Relaxed point defects in VMo2B4 (Immm)

Each is one defect in a periodic cell, named by the atoms that it adds and removes. Nearby atoms may have rearranged, and its site needn't be the most stable one. Unless it was free, the lattice is the bulk crystal's, which may come from another functional.

One interstitial H atom (B32HMo16V8), relaxed in r2SCAN with the lattice free:
57
Lattice="4.6356 6.9373 -1.515 4.6356 -6.9373 -1.515 -15.4553 0 -3.0403" pbc="T T T"
Mo -7.733 -4.418 -4.554
B -4.636 -1.776 -4.566
B -7.735 -1.717 -4.561
V -9.282 0.03 -4.57
V -6.193 0.036 -4.564
V -3.1 0.013 -4.563
V -0.008 0.02 -4.569
B -7.731 1.837 -4.572
B -4.648 1.823 -4.567
Mo -7.736 4.399 -4.572
B -6.182 -5.116 -3.051
B -3.106 -5.116 -3.058
B -0.005 -5.114 -3.057
Mo -9.275 -2.533 -3.071
Mo -6.193 -2.531 -3.068
Mo 3.083 -2.538 -3.052
B -10.821 -0.855 -3.053
B 1.533 -0.855 -3.055
B -13.899 -0.837 -3.053
B -4.644 -0.841 -3.054
B -1.552 -0.832 -3.063
B 4.611 -0.837 -3.056
B -13.921 0.876 -3.052
B -7.736 0.896 -3.057
B -4.644 0.89 -3.054
B -1.552 0.896 -3.052
B 1.53 0.868 -3.06
B 4.633 0.876 -3.057
Mo 3.081 2.519 -3.07
Mo -9.289 2.578 -3.061
Mo -6.19 2.587 -3.05
Mo -3.098 2.587 -3.058
B -6.185 5.15 -3.053
B -3.103 5.15 -3.056
Mo -3.095 -2.531 -3.04
Mo -0.013 -2.533 -3.038
B -7.736 -0.832 -3.046
B 7.719 -0.805 -3.049
B -10.818 0.868 -3.048
Mo 0.001 2.578 -3.047
B 3.084 -6.027 -1.534
Mo 1.528 -4.359 -1.527
Mo 4.64 -4.359 -1.541
B -4.652 -1.776 -1.542
B 1.543 -1.779 -1.534
B 4.624 -1.779 -1.535
B -1.553 -1.717 -1.548
V -6.188 0.013 -1.545
V -3.095 0.036 -1.544
V -0.006 0.03 -1.539
V 3.084 0.002 -1.534
B -1.557 1.837 -1.537
B 1.518 1.766 -1.537
B 4.649 1.766 -1.531
H 3.084 3.485 -1.534
Mo 1.526 4.469 -1.536
Mo 4.641 4.469 -1.532
